Relaxed structures from a DFT study of interstitial H near the interface of amorphous HfO2 on amorphous In3GaZn2O8

They can include metastable forms and reference structures, such as a clean host or a free molecule. Learned potentials proposed many of the starting structures, and made any amorphous part.

A periodic cell (Ga20HHf80In60O320Zn40, charge -1), relaxed in HSE06:
521
Lattice="11 11 0 -11 11 0 0 0 26.6804" pbc="T T T"
O 4.339 5.783 0.32
In 1.72 9.245 0.261
O 4.341 16.795 0.324
In 1.714 20.252 0.259
O -5.96 11.042 0.533
O 5.046 11.029 0.528
O -7.527 8.299 0.717
O 3.479 8.29 0.715
Ga 0.833 15.081 0.75
Ga 0.833 4.08 0.756
O -0.492 5.398 0.915
O -0.491 16.401 0.917
In -1.361 1.827 0.959
In -1.357 12.829 0.954
O 0.411 7.788 1.114
Zn -5.932 12.899 1.112
Zn 5.07 12.886 1.105
O 0.404 18.794 1.115
O -3.968 5.319 1.429
Zn -4.098 7.405 1.419
Zn 6.902 7.402 1.421
O -3.968 16.315 1.426
O -3.572 9.681 1.468
O 7.425 9.676 1.469
O -2.143 7.364 1.565
O -2.145 18.362 1.565
In -1.391 9.406 1.791
In -1.393 20.405 1.79
O 0.604 2.592 1.917
O 0.697 10.219 1.892
In -9.094 11.948 1.93
In 1.905 11.945 1.925
O 0.607 13.593 1.911
O 0.695 21.223 1.893
O 1.941 5.071 1.967
In -6.152 9.531 1.956
In 4.85 9.523 1.96
O 1.94 16.074 1.96
In 3.662 6.53 2.101
In 3.657 17.538 2.103
Zn -3.785 11.421 2.305
Zn 7.213 11.415 2.308
In -2.102 5.277 2.351
Ga 0.733 6.466 2.401
O -7.439 13.159 2.441
O 3.562 13.156 2.433
Zn -5.055 15.142 2.45
Zn 5.939 15.137 2.438
In -2.102 16.278 2.351
Ga 0.728 17.466 2.395
O -1.765 11.42 2.483
O 9.231 11.417 2.487
O -4.548 13.296 2.513
O 6.446 13.291 2.516
O -1.828 3.215 2.77
O -5.625 7.638 2.753
O 5.377 7.631 2.758
O -1.823 14.216 2.767
O -7.895 10.415 2.923
O 3.107 10.414 2.92
Zn 3.023 3.827 3.276
O 2.119 7.37 3.257
Zn 3.024 14.825 3.262
O 2.111 18.37 3.259
O 4.606 5.043 3.442
O 4.603 16.046 3.433
O -5.241 10.716 3.549
O 5.761 10.708 3.551
O -0.511 5.989 3.652
In 1.519 9.259 3.689
O -0.511 16.986 3.652
In 1.514 20.261 3.69
O -0.756 9.106 3.879
Zn -6.804 11.847 3.859
Zn 4.202 11.847 3.851
O -0.759 20.105 3.879
In 0.002 3.344 4.008
Zn -3.226 13.448 3.975
Zn 7.767 13.444 3.978
In 0.004 14.348 4.002
O -3.112 5.632 4.237
O -3.111 16.628 4.241
O 0.644 1.277 4.321
O 0.651 12.281 4.314
In -1.072 11.121 4.53
In 9.921 11.118 4.534
In -5.249 6.589 4.657
In 5.753 6.583 4.673
In -1.784 7.396 4.664
O 1.849 14.996 4.747
In -1.781 18.394 4.667
O 1.843 4.001 4.756
O -3.741 8.108 4.856
O 7.262 8.103 4.861
O -3.005 11.683 4.942
O 7.988 11.679 4.95
In -4.391 9.944 5.323
In 6.611 9.937 5.331
O -7.558 12.307 5.517
O 3.456 12.311 5.51
O -1.209 3.675 5.633
O -1.204 14.67 5.633
O 3.809 6.899 5.67
O -9.183 9.304 5.738
O 1.817 9.287 5.736
O -3.94 14.098 5.684
O 7.054 14.096 5.687
O 3.809 17.912 5.663
Ga -2.924 4.656 5.85
Ga -2.917 15.658 5.857
In 2.587 5.254 6.234
In 2.596 16.257 6.215
O -4.698 5.523 6.344
O -6.285 9.707 6.316
O 4.71 9.7 6.311
In -9.499 12.091 6.27
In 1.514 12.104 6.261
O -4.684 16.522 6.364
O -1.128 7.912 6.546
Ga -7.677 8.471 6.508
Ga 3.322 8.46 6.51
O -0.368 11.012 6.533
O 10.617 11.009 6.54
O -1.108 18.903 6.544
Ga -6.765 11.398 6.925
Ga 4.243 11.395 6.919
Zn -5.497 14.598 6.879
Zn 5.499 14.592 6.885
Zn 0.295 9.148 6.981
In -3.392 12.424 6.957
In 7.597 12.418 6.966
Zn 0.295 20.154 6.986
O -3.581 10.359 7.2
O 7.402 10.354 7.215
O -2.202 5.294 7.444
O -5.451 12.566 7.397
O 5.544 12.572 7.407
O 3.828 4.254 7.498
O 1.001 5.49 7.488
O 3.827 15.267 7.497
O -2.184 16.291 7.452
O 1.011 16.489 7.471
In -0.446 3.952 7.666
In -0.432 14.951 7.662
O 0.828 2.229 7.924
Ga -1.885 7.029 7.93
O -8.289 11.26 7.918
O 2.715 11.265 7.902
O 0.843 13.232 7.924
Ga -1.853 18.027 7.939
O -1.937 2.3 8.062
O -1.928 13.293 8.066
Zn -4.667 6.054 8.167
O 2.785 8.089 8.236
Zn -4.614 17.035 8.203
O 2.788 19.102 8.234
In -0.705 11.559 8.574
In 10.259 11.558 8.584
O -3.493 7.55 8.725
O -3.456 18.536 8.729
O -4.666 15.051 8.801
O 6.323 15.089 8.805
O 0.466 9.742 8.866
O 0.445 20.751 8.872
Zn 1.441 6.703 8.988
Zn 1.465 17.699 8.969
In 7.008 9.6 9.096
In -3.979 9.657 9.088
O -0.635 6.994 9.274
O -0.577 17.999 9.273
Zn -5.582 12.317 9.419
Zn 5.414 12.294 9.434
Zn -8.892 12.916 9.366
Zn 2.111 12.933 9.388
In 4.306 4.447 9.548
In -8.413 9.764 9.539
In 2.602 9.779 9.506
In 4.296 15.454 9.55
O -5.992 10.384 9.567
O 5.01 10.368 9.557
O -1.972 10.027 9.731
O 9 10.033 9.744
O -3.712 12.231 9.72
O 7.284 12.275 9.728
In -2.98 14.341 9.748
In -2.996 3.352 9.755
O -0.985 4.214 9.788
O -5.756 6.416 9.829
O -0.968 15.216 9.784
O 5.293 6.376 9.858
O -7.029 13.439 9.885
O 3.982 13.445 9.893
O 2.653 5.634 10.237
O 2.644 16.635 10.244
Ga -0.52 8.774 10.26
Ga -0.52 19.787 10.265
O -0.616 1.173 10.535
O -0.58 12.185 10.522
O 1.232 7.958 10.718
O -8.71 11.431 10.745
O 2.313 11.438 10.74
O 1.337 19.029 10.707
Ga -1.221 5.887 10.774
Ga -1.205 16.889 10.761
In -4.019 7.039 10.985
In 6.989 7.021 11.122
In 3.777 7.147 11.119
In 3.745 18.17 11.134
O 1.627 2.946 11.174
O -3.013 5.252 11.16
O 6.597 9.033 11.163
O -4.365 9.061 11.156
O 1.635 13.95 11.188
O -2.992 16.244 11.151
O -1.864 7.646 11.323
In -2.478 11.57 11.252
In 8.467 11.565 11.275
O -1.825 18.649 11.291
O 3.499 9.108 11.432
O -7.431 9.141 11.538
Ga -5.844 10.121 11.531
In -0.41 3.006 11.584
Ga 5.103 10.09 11.55
In -0.402 14.018 11.586
O -2.5 2.689 11.779
Zn -10.276 11.359 11.846
O -2.499 13.694 11.764
Zn 0.763 11.379 11.862
In -7.455 12.905 11.922
In 3.599 12.898 11.937
O 4.023 4.05 12.11
In 2.011 4.767 12.093
O -0.217 9.685 12.09
O 4.036 15.056 12.115
In 2.022 15.763 12.107
O -0.215 20.657 12.085
O -0.15 5.206 12.162
O 5.446 11.838 12.207
O -5.588 11.873 12.215
O -0.136 16.226 12.162
O -5.617 6.749 12.541
O 5.327 6.75 12.568
In 1.285 8.294 12.774
In 1.309 19.314 12.786
Zn -2.968 4.188 12.91
Zn -2.964 15.215 12.903
O 8.079 10.615 13.047
O -2.953 10.693 13.024
In -1.899 8.786 13.079
In -1.906 19.723 13.09
O -0.176 1.502 13.166
O 2.539 6.567 13.181
O -0.196 12.514 13.16
O 2.584 17.583 13.162
Ga 4.951 5.088 13.276
Ga 4.954 16.1 13.279
O 2.576 12.023 13.543
O 5.013 9.805 13.576
O -8.381 12.004 13.569
O -5.8 9.855 13.677
O -4.624 15.083 13.789
O 6.384 15.127 13.807
O -3.267 18.354 13.791
O 1.227 3.92 13.94
O -0.337 7.469 13.854
O -0.306 18.489 13.875
Zn -5.143 8.044 13.978
Zn 5.956 8.119 14.036
O 1.217 14.928 13.954
O -3.286 7.74 14.102
Hf -4.645 11.412 14.21
Zn -7.63 10.365 14.333
Zn 3.291 10.378 14.32
Hf 6.384 11.198 14.286
O -1.813 4.584 14.421
Hf -0.039 5.565 14.366
O -1.798 15.555 14.413
Hf -0.04 16.567 14.369
O 2.233 19.764 14.648
Hf 1.194 2.032 14.685
O 2.178 8.756 14.652
Zn -1.222 11.725 14.696
Zn 9.797 11.736 14.716
Hf 1.172 13.033 14.693
O 4.291 5.267 15.011
H 6.932 9.388 15.019
O 4.3 16.3 15.012
O -5.797 12.919 15.096
O 5.23 12.903 15.112
Hf 3.107 6.981 15.315
Hf 3.129 17.994 15.348
O -10.503 10.953 15.402
O 0.481 10.951 15.39
O -2.931 11.441 15.39
O 8.083 11.552 15.412
Zn -2.75 17.674 15.489
Zn -2.727 6.707 15.568
O -0.54 2.458 15.676
O 4.849 7.936 15.666
O -6.113 7.979 15.675
O -0.569 13.429 15.68
O 1.471 5.888 15.821
Hf -5.192 14.891 15.763
Hf 5.821 14.862 15.764
O 1.476 16.914 15.813
O -5.135 10.771 16.193
O -8.534 13.375 16.235
O 2.443 13.396 16.235
O -1.006 16.944 16.237
O -1 5.951 16.251
O -7.875 10.715 16.292
O 3.096 10.738 16.277
O 5.815 10.864 16.303
Hf -1.74 3.874 16.447
O -4.06 5.451 16.388
O -3.523 13.799 16.387
O 7.479 13.844 16.448
Hf -1.754 14.861 16.438
O -4.048 16.429 16.377
Hf -9.624 9.74 16.682
Hf 1.371 9.739 16.671
Hf -6.657 12.211 16.853
Hf 4.328 12.236 16.852
O 7.702 7.89 17.028
O -3.362 7.943 17.066
Hf 5.886 8.941 17.072
O 2.461 7.821 17.247
Hf -5.19 8.937 17.201
Hf -3.218 11.92 17.316
Hf 7.78 11.947 17.338
O -6.333 14.39 17.344
O 4.652 14.406 17.35
O 2.485 18.829 17.265
O -0.213 8.295 17.383
O -0.194 19.297 17.376
O 0.14 4.124 17.612
Hf 0.647 6.427 17.634
O 0.138 15.126 17.599
Hf 0.632 17.414 17.629
O -1.532 10.696 17.674
O 9.48 10.705 17.674
Hf 2.02 3.323 17.91
Hf 2.022 14.332 17.917
O -2.356 4.677 18.232
O -2.361 15.663 18.22
O -1.743 2.098 18.26
Hf -3.919 6.026 18.342
Hf -1.961 8.817 18.344
O -5.053 12.276 18.334
O -1.758 13.089 18.251
Hf -3.912 17.039 18.334
Hf -1.952 19.82 18.333
O -5.694 7.405 18.437
O 5.362 7.424 18.38
O 5.954 12.296 18.377
O -6.506 9.907 18.533
O 4.517 9.886 18.491
O -3.782 10.028 18.526
O 7.239 10.014 18.488
O -9.703 10.682 18.481
O 1.286 10.685 18.477
O 2.19 5.191 18.705
O -7.632 12.899 18.685
O 3.36 12.915 18.699
O 2.176 16.206 18.708
O 0.907 2.145 19.132
O 0.893 13.152 19.126
Hf -0.507 0.581 19.232
Hf -0.511 11.579 19.227
O -5.02 15.827 19.318
O 5.973 15.831 19.333
Hf -0.94 3.696 19.442
Hf -7.376 8.16 19.398
Hf 3.673 8.156 19.351
Hf -5.75 14.012 19.442
Hf -0.945 14.689 19.432
O -0.3 5.902 19.51
O -2.651 7.202 19.501
Hf 5.248 14.013 19.457
O -0.31 16.899 19.507
O -2.649 18.207 19.498
O 1.533 7.741 19.753
O 1.516 18.746 19.767
O -0.977 9.498 20.001
Hf -5.103 10.705 20.032
Hf 5.885 10.682 19.982
O -0.97 20.499 19.993
Hf -8.496 11.691 20.091
Hf 2.502 11.689 20.092
O -4.169 13.464 20.517
O 6.831 13.494 20.542
Hf 1.55 5.806 20.622
O 3.654 6.562 20.632
Hf 1.533 16.803 20.632
O -1.158 1.96 20.713
O -2.267 4.522 20.747
O 2.731 9.734 20.739
O -6.478 12.045 20.732
O 4.526 12.031 20.73
O -1.163 12.958 20.709
O -2.273 15.516 20.738
O 3.631 17.571 20.661
O -8.275 9.733 20.755
O -5.927 9.039 20.915
O 5.069 9.014 20.884
O 0.503 4.012 21.034
O -10.355 11.205 21.007
O 0.643 11.203 21.003
O 0.496 15.009 21.031
Hf -1.687 6.366 21.132
O -6.693 14.697 21.148
Hf -1.694 17.361 21.131
Hf 0.725 9.089 21.178
O 4.296 14.699 21.162
Hf 0.711 20.095 21.193
O 7.314 10.624 21.348
O -3.675 10.649 21.385
O -8.689 12.939 21.721
O 2.311 12.935 21.723
O 0.118 7.001 21.882
O 0.109 17.997 21.886
Hf -3.503 3.525 22.021
Hf -3.506 14.506 22.001
Hf 0.331 2.17 22.076
O -2.944 7.623 22.106
Hf 0.329 13.165 22.072
O -2.948 18.624 22.103
Hf 4.401 5.507 22.214
Hf 4.39 16.501 22.233
O -4.592 5.237 22.397
O -4.582 16.226 22.387
O 2.274 5.663 22.525
O 2.258 16.649 22.537
Hf -7.096 9.158 22.601
Hf 3.911 9.151 22.578
Hf -2.778 9.538 22.663
Hf 8.207 9.542 22.653
Hf -6.838 13.163 22.651
Hf 4.167 13.153 22.652
O 1.973 8.58 22.819
O -0.765 9.418 22.798
O 1.965 19.578 22.83
O -0.776 20.421 22.794
O -2.145 5.37 23.087
O 4.22 11.04 23.121
O -6.787 11.052 23.128
O -2.14 16.373 23.082
O -2.097 2.632 23.294
O -6.21 7.39 23.282
O 4.801 7.385 23.265
O -4.8 13.374 23.265
O 6.201 13.381 23.277
O -2.103 13.629 23.284
O 4.041 4.064 23.63
O 4.039 15.059 23.644
O 0.604 0.692 23.723
O 0.605 11.692 23.719
O 0.432 3.265 23.821
Hf -3.727 6.603 23.804
Hf 1.356 6.884 23.812
O 0.428 14.262 23.816
Hf -3.729 17.601 23.798
Hf 1.351 17.88 23.819
O -2.376 10.925 24.25
O 8.617 10.927 24.242
O -3.709 8.662 24.265
O 7.28 8.664 24.259
Hf -1.278 15.226 24.549
Hf -1.276 4.226 24.556
O -7.785 12.845 24.565
O 3.215 12.829 24.558
Hf -0.477 10.263 24.684
Hf -3.457 12.716 24.675
Hf 7.544 12.717 24.68
Hf -0.487 21.264 24.682
O 3.751 9.211 24.846
O -0.06 5.928 24.903
O -7.252 9.225 24.855
O -4.856 11.207 24.947
O 6.142 11.21 24.946
O -0.062 16.924 24.909
O -5.236 5.822 25.005
O 5.764 5.817 24.999
O 2.814 6.319 25.039
O 2.812 17.324 25.046
O 0.598 8.522 25.238
O 0.588 19.522 25.239
Hf 1.173 1.914 25.26
Hf -6.865 11.138 25.268
Hf 4.133 11.124 25.262
Hf 1.176 12.915 25.254
O -2.956 3.522 25.495
O -2.578 6.265 25.487
O -2.957 14.521 25.488
O -2.581 17.267 25.482
Hf 3.85 4.348 25.596
Hf -6.507 7.412 25.586
Hf 4.495 7.404 25.583
Hf 3.854 15.356 25.607
Hf -3.692 9.907 26.073
Hf 7.299 9.905 26.073
O -0.151 0.584 26.191
O -0.401 3.13 26.213
O -1.69 9.165 26.217
O -0.144 11.588 26.19
O -0.401 14.135 26.208
O -1.699 20.165 26.214
O 2.164 3.526 26.28
Zn -4.236 4.704 26.306
O 2.167 14.524 26.276
Zn -4.241 15.699 26.304
Hf -0.965 7.123 26.36
O -5.732 14.2 26.402
O 5.267 14.21 26.418
Hf -0.971 18.124 26.36
O -8.621 11.309 26.506
O 2.384 11.3 26.505
O -4.953 8.323 26.554
O 6.049 8.313 26.553
O -3.038 11.975 26.628
O 7.959 11.972 26.631
